Relaxed structures from a DFT study of an N vacancy near the interface of h-BN on monolayer WSe2

They can include metastable forms and reference structures, such as a clean host or a free molecule. Learned potentials proposed many of the starting structures, and made any amorphous part.

A reaction's end (B84H2N83Se32W16, charge +1), relaxed in HSE06+D3(BJ):
217
Lattice="13.1978 0 0 0 11.4296 0 0 0 16.7688" pbc="T T T"
Se 1.592 1.474 1.586
Se 4.884 1.469 1.585
Se 8.184 1.469 1.579
Se 11.489 1.466 1.579
Se 3.241 4.326 1.585
Se 6.534 4.326 1.577
Se 9.84 4.325 1.577
Se 13.146 4.324 1.575
Se 1.593 7.185 1.58
Se 4.885 7.189 1.581
Se 8.184 7.185 1.577
Se 11.491 7.19 1.58
Se 3.242 10.044 1.585
Se 6.536 10.045 1.58
Se 9.839 10.049 1.573
Se 13.146 10.047 1.578
W 3.239 0.518 3.235
W 6.537 0.518 3.231
W 9.837 0.52 3.228
W 13.141 0.519 3.231
W 1.592 3.377 3.234
W 4.89 3.374 3.233
W 8.183 3.373 3.222
W 11.497 3.372 3.223
W 3.241 6.232 3.232
W 6.534 6.23 3.224
W 9.837 6.234 3.223
W 13.147 6.226 3.223
W 1.592 9.089 3.232
W 4.891 9.091 3.232
W 8.191 9.097 3.222
W 11.491 9.106 3.221
Se 1.589 1.473 4.881
Se 4.887 1.469 4.883
Se 8.187 1.473 4.876
Se 11.487 1.47 4.876
Se 3.242 4.328 4.882
Se 6.541 4.328 4.878
Se 9.837 4.312 4.856
Se 13.139 4.328 4.88
Se 1.589 7.182 4.879
Se 4.889 7.186 4.878
Se 8.175 7.193 4.862
Se 11.505 7.202 4.851
Se 3.241 10.041 4.882
Se 6.542 10.042 4.878
Se 9.839 10.046 4.876
Se 13.14 10.045 4.878
H 10.131 6.517 6.497
H 9.751 5.911 6.782
B 2.523 0.113 8.311
N 3.94 0.386 8.296
N 10.535 0.394 8.34
B 0.166 0.932 8.334
B 6.765 0.928 8.343
N 1.577 1.204 8.332
B 4.41 1.748 8.303
N 5.833 2.026 8.325
N 12.414 2.028 8.34
B 2.045 2.565 8.316
N 3.464 2.837 8.302
B 6.301 3.384 8.344
B 12.876 3.384 8.343
N 1.092 3.656 8.319
B 3.939 4.194 8.316
N 5.365 4.467 8.334
B 1.581 5.011 8.325
N 2.997 5.282 8.323
N 0.633 6.098 8.341
B 3.476 6.64 8.332
B 10.068 6.645 8.313
B 1.114 7.46 8.332
N 2.53 7.729 8.32
B 5.356 8.273 8.334
N 0.162 8.543 8.344
N 6.774 8.542 8.346
B 2.997 9.092 8.309
N 4.415 9.361 8.306
B 0.637 9.909 8.325
B 7.24 9.909 8.344
N 2.051 10.18 8.309
B 4.882 10.725 8.306
B 11.481 10.731 8.339
N 6.298 10.998 8.327
N 12.891 11.002 8.33
B 9.126 0.107 8.359
N 8.183 1.2 8.372
B 11.009 1.753 8.351
B 8.649 2.547 8.384
N 10.052 2.864 8.385
N 7.742 3.665 8.382
B 10.512 4.2 8.42
N 11.901 4.489 8.38
B 8.206 4.999 8.424
B 5.841 5.818 8.357
B 12.427 5.834 8.382
N 7.292 6.083 8.385
N 4.901 6.906 8.352
N 11.465 6.896 8.415
B 7.713 7.466 8.379
N 9.126 7.707 8.405
B 11.948 8.276 8.378
B 9.601 9.088 8.381
N 11.008 9.363 8.357
N 8.656 10.173 8.363
N 2.526 0.118 11.648
N 4.411 1.751 11.649
N 2.055 2.567 11.649
N 10.539 4.2 11.647
N 8.182 5.016 11.647
N 9.124 0.118 11.66
B 3.939 0.39 11.652
B 10.539 0.389 11.664
N 0.169 0.935 11.652
N 6.768 0.934 11.655
B 1.584 1.207 11.653
B 8.181 1.205 11.663
N 11.01 1.751 11.657
B 5.824 2.022 11.657
B 12.425 2.022 11.659
N 8.653 2.567 11.655
B 3.469 2.839 11.653
B 10.067 2.838 11.661
N 6.297 3.384 11.653
N 12.896 3.384 11.653
B 1.113 3.656 11.656
B 7.71 3.655 11.66
N 3.94 4.2 11.65
B 5.353 4.472 11.657
B 11.955 4.472 11.659
N 1.583 5.017 11.652
B 2.998 5.289 11.655
B 9.596 5.289 11.659
N 5.826 5.833 11.653
N 12.425 5.833 11.654
B 0.642 6.106 11.659
B 7.238 6.106 11.66
N 3.469 6.649 11.652
N 10.067 6.649 11.653
B 4.882 6.922 11.658
B 11.482 6.922 11.661
N 1.112 7.466 11.654
N 7.711 7.466 11.656
B 2.526 7.738 11.656
B 9.124 7.738 11.663
N 5.354 8.282 11.654
N 11.953 8.282 11.657
B 0.17 8.555 11.659
B 6.767 8.555 11.661
N 2.997 9.099 11.65
N 9.596 9.098 11.66
B 4.411 9.371 11.655
B 11.01 9.371 11.664
N 0.64 9.915 11.653
N 7.239 9.915 11.658
B 2.055 10.187 11.653
B 8.653 10.187 11.665
N 4.882 10.731 11.65
N 11.481 10.731 11.659
B 6.296 11.003 11.659
B 12.896 11.003 11.659
N 1.586 1.205 14.945
N 8.185 1.205 14.944
N 4.886 6.92 14.944
N 11.485 6.92 14.943
B 2.528 0.117 14.967
B 9.127 0.117 14.966
N 3.942 0.389 14.981
N 10.541 0.389 14.981
B 0.173 0.934 14.959
B 6.771 0.934 14.959
B 4.415 1.749 14.98
B 11.014 1.749 14.98
N 5.829 2.022 14.97
N 12.428 2.022 14.97
B 2.058 2.565 14.969
B 8.657 2.565 14.968
N 3.472 2.838 14.981
N 10.071 2.838 14.979
B 6.3 3.383 14.977
B 12.899 3.382 14.976
N 1.116 3.654 14.98
N 7.714 3.654 14.979
B 3.942 4.199 14.976
B 10.541 4.199 14.975
N 5.356 4.471 14.973
N 11.955 4.471 14.972
B 1.586 5.015 14.979
B 8.185 5.015 14.978
N 3 5.288 14.968
N 9.599 5.288 14.965
B 5.827 5.832 14.966
B 12.427 5.832 14.966
N 0.643 6.103 14.98
N 7.242 6.103 14.979
B 3.472 6.648 14.959
B 10.071 6.649 14.958
B 1.115 7.464 14.98
B 7.714 7.464 14.98
N 2.53 7.737 14.97
N 9.129 7.737 14.969
B 5.357 8.28 14.969
B 11.956 8.28 14.969
N 0.172 8.552 14.981
N 6.771 8.552 14.981
B 3 9.098 14.977
B 9.599 9.098 14.977
N 4.415 9.369 14.981
N 11.014 9.369 14.981
B 0.643 9.914 14.976
B 7.242 9.914 14.976
N 2.057 10.186 14.974
N 8.656 10.186 14.974
B 4.886 10.73 14.98
B 11.485 10.73 14.98
N 6.299 11.003 14.968
N 12.898 11.003 14.968

A reaction's end (B84H2N83Se32W16, charge +1), relaxed in HSE06+D3(BJ):
217
Lattice="13.1978 0 0 0 11.4296 0 0 0 16.7688" pbc="T T T"
Se 0.17 0.859 1.585
Se 3.466 0.86 1.595
Se 6.762 0.865 1.596
Se 10.06 0.858 1.589
Se 1.826 3.721 1.591
Se 5.114 3.719 1.597
Se 8.413 3.72 1.594
Se 11.713 3.717 1.589
Se 0.165 6.575 1.595
Se 3.466 6.579 1.599
Se 6.76 6.575 1.6
Se 10.061 6.581 1.593
Se 1.818 9.429 1.594
Se 5.117 9.432 1.599
Se 8.408 9.434 1.592
Se 11.719 9.434 1.591
W 0.177 2.762 3.23
W 3.468 2.764 3.244
W 6.765 2.768 3.244
W 10.062 2.761 3.236
W 1.816 5.623 3.245
W 5.113 5.622 3.249
W 8.414 5.625 3.245
W 11.711 5.626 3.241
W 0.168 8.48 3.242
W 3.466 8.482 3.247
W 6.766 8.48 3.248
W 10.064 8.49 3.237
W 1.816 11.336 3.241
W 5.116 11.339 3.246
W 8.413 11.339 3.242
W 11.716 11.341 3.237
Se 0.168 0.863 4.884
Se 3.462 0.859 4.891
Se 6.765 0.864 4.892
Se 10.065 0.859 4.886
Se 1.817 3.715 4.888
Se 5.114 3.715 4.895
Se 8.417 3.715 4.889
Se 11.722 3.704 4.863
Se 0.162 6.576 4.89
Se 3.463 6.578 4.895
Se 6.764 6.575 4.897
Se 10.061 6.593 4.883
Se 1.813 9.433 4.893
Se 5.117 9.434 4.894
Se 8.415 9.435 4.892
Se 11.717 9.438 4.886
H 10.426 5.025 7.029
B 11.082 4.27 7.679
N 10.521 3.013 8.063
N 12.402 4.64 8.082
B 11.457 1.927 8.229
N 12.864 2.205 8.247
B 9.117 2.785 8.226
B 0.146 3.559 8.248
B 12.838 5.994 8.238
B 2.952 0.32 8.311
B 9.553 0.341 8.299
N 4.369 0.608 8.319
N 10.969 0.582 8.319
B 0.604 1.119 8.292
B 7.201 1.164 8.306
N 2.013 1.404 8.306
N 8.618 1.44 8.283
B 4.846 1.969 8.309
N 6.27 2.26 8.305
B 2.488 2.764 8.324
N 3.901 3.049 8.312
B 6.737 3.618 8.335
N 1.545 3.849 8.344
B 4.362 4.409 8.316
N 5.786 4.695 8.331
B 2.002 5.211 8.321
N 3.416 5.493 8.316
B 6.212 6.061 8.34
N 1.043 6.293 8.31
B 3.871 6.858 8.308
N 5.286 7.144 8.312
B 1.517 7.656 8.316
N 2.928 7.941 8.312
B 5.751 8.508 8.329
B 12.352 8.467 8.348
N 0.563 8.735 8.313
N 7.168 8.79 8.337
B 3.406 9.304 8.321
N 4.82 9.59 8.341
B 1.054 10.102 8.312
B 7.652 10.151 8.325
N 2.467 10.387 8.312
N 9.068 10.414 8.324
B 11.908 10.924 8.34
B 5.302 10.951 8.33
N 0.119 11.19 8.317
N 6.719 11.235 8.322
N 8.195 3.913 8.375
N 7.64 6.353 8.412
N 11.849 7.069 8.363
B 8.091 7.722 8.394
N 9.511 7.971 8.409
B 10.007 9.341 8.362
N 11.42 9.56 8.37
B 8.507 5.276 8.496
B 10.455 6.959 8.48
H 9.791 5.755 8.822
N 2.938 0.329 11.643
N 9.537 0.329 11.639
B 4.352 0.601 11.649
B 10.952 0.601 11.637
N 0.582 1.145 11.631
N 7.181 1.145 11.643
B 1.996 1.417 11.64
B 8.594 1.416 11.641
N 4.824 1.962 11.645
N 11.423 1.962 11.62
B 6.237 2.233 11.648
B 12.838 2.233 11.626
N 2.467 2.778 11.637
N 9.066 2.778 11.628
B 3.881 3.05 11.647
B 10.481 3.049 11.625
N 0.11 3.594 11.62
N 6.71 3.594 11.641
B 1.525 3.866 11.635
B 8.123 3.863 11.641
N 4.353 4.411 11.646
N 10.951 4.411 11.617
B 12.367 4.682 11.626
N 1.996 5.227 11.637
N 8.595 5.227 11.624
B 3.41 5.5 11.649
B 10.011 5.497 11.639
N 12.837 6.043 11.628
B 1.055 6.316 11.641
N 3.882 6.86 11.65
N 10.48 6.86 11.625
B 11.898 7.132 11.641
N 1.525 7.676 11.642
N 12.366 8.492 11.642
B 0.584 8.765 11.648
N 3.41 9.309 11.649
N 10.008 9.309 11.649
N 1.053 10.126 11.643
B 2.467 10.398 11.649
N 5.295 10.942 11.649
N 11.894 10.942 11.639
B 0.111 11.214 11.642
B 5.766 4.683 11.653
N 6.238 6.044 11.652
B 7.65 6.317 11.655
B 5.294 7.133 11.659
N 8.123 7.677 11.651
B 2.939 7.949 11.651
B 9.537 7.951 11.655
N 5.767 8.493 11.655
B 7.179 8.767 11.661
B 4.823 9.582 11.655
B 11.424 9.582 11.651
N 7.652 10.126 11.652
B 9.065 10.399 11.654
B 6.708 11.214 11.653
N 1.523 3.862 14.943
N 8.122 3.862 14.943
N 11.421 9.577 14.943
B 2.938 0.324 14.976
B 9.537 0.324 14.973
N 4.353 0.596 14.968
N 10.952 0.596 14.961
B 0.581 1.14 14.977
B 7.18 1.14 14.982
N 1.995 1.413 14.98
N 8.594 1.413 14.979
B 4.823 1.956 14.981
B 11.422 1.956 14.973
N 6.237 2.229 14.982
N 12.836 2.229 14.974
B 2.466 2.773 14.97
B 9.065 2.773 14.967
N 3.88 3.045 14.983
N 10.479 3.045 14.974
B 0.11 3.59 14.961
B 6.708 3.59 14.968
B 4.352 4.405 14.98
B 10.951 4.405 14.971
N 5.766 4.679 14.975
N 12.365 4.679 14.965
B 1.995 5.222 14.959
B 8.594 5.222 14.957
N 3.409 5.493 14.972
N 10.008 5.493 14.963
B 6.237 6.039 14.978
B 12.837 6.039 14.971
N 1.053 6.311 14.964
N 7.652 6.311 14.966
B 3.88 6.855 14.984
B 10.479 6.855 14.977
N 5.294 7.127 14.986
N 11.893 7.127 14.977
B 1.524 7.671 14.98
B 8.122 7.671 14.981
N 2.938 7.944 14.984
N 9.537 7.944 14.979
B 5.765 8.488 14.976
B 12.364 8.488 14.969
N 0.58 8.76 14.981
N 7.179 8.76 14.984
B 3.409 9.305 14.971
B 10.008 9.305 14.966
N 4.823 9.577 14.951
B 1.053 10.12 14.977
B 7.651 10.121 14.98
N 2.467 10.394 14.975
N 9.066 10.394 14.973
B 5.294 10.937 14.963
B 11.894 10.937 14.956
N 0.11 11.208 14.966
N 6.709 11.208 14.973
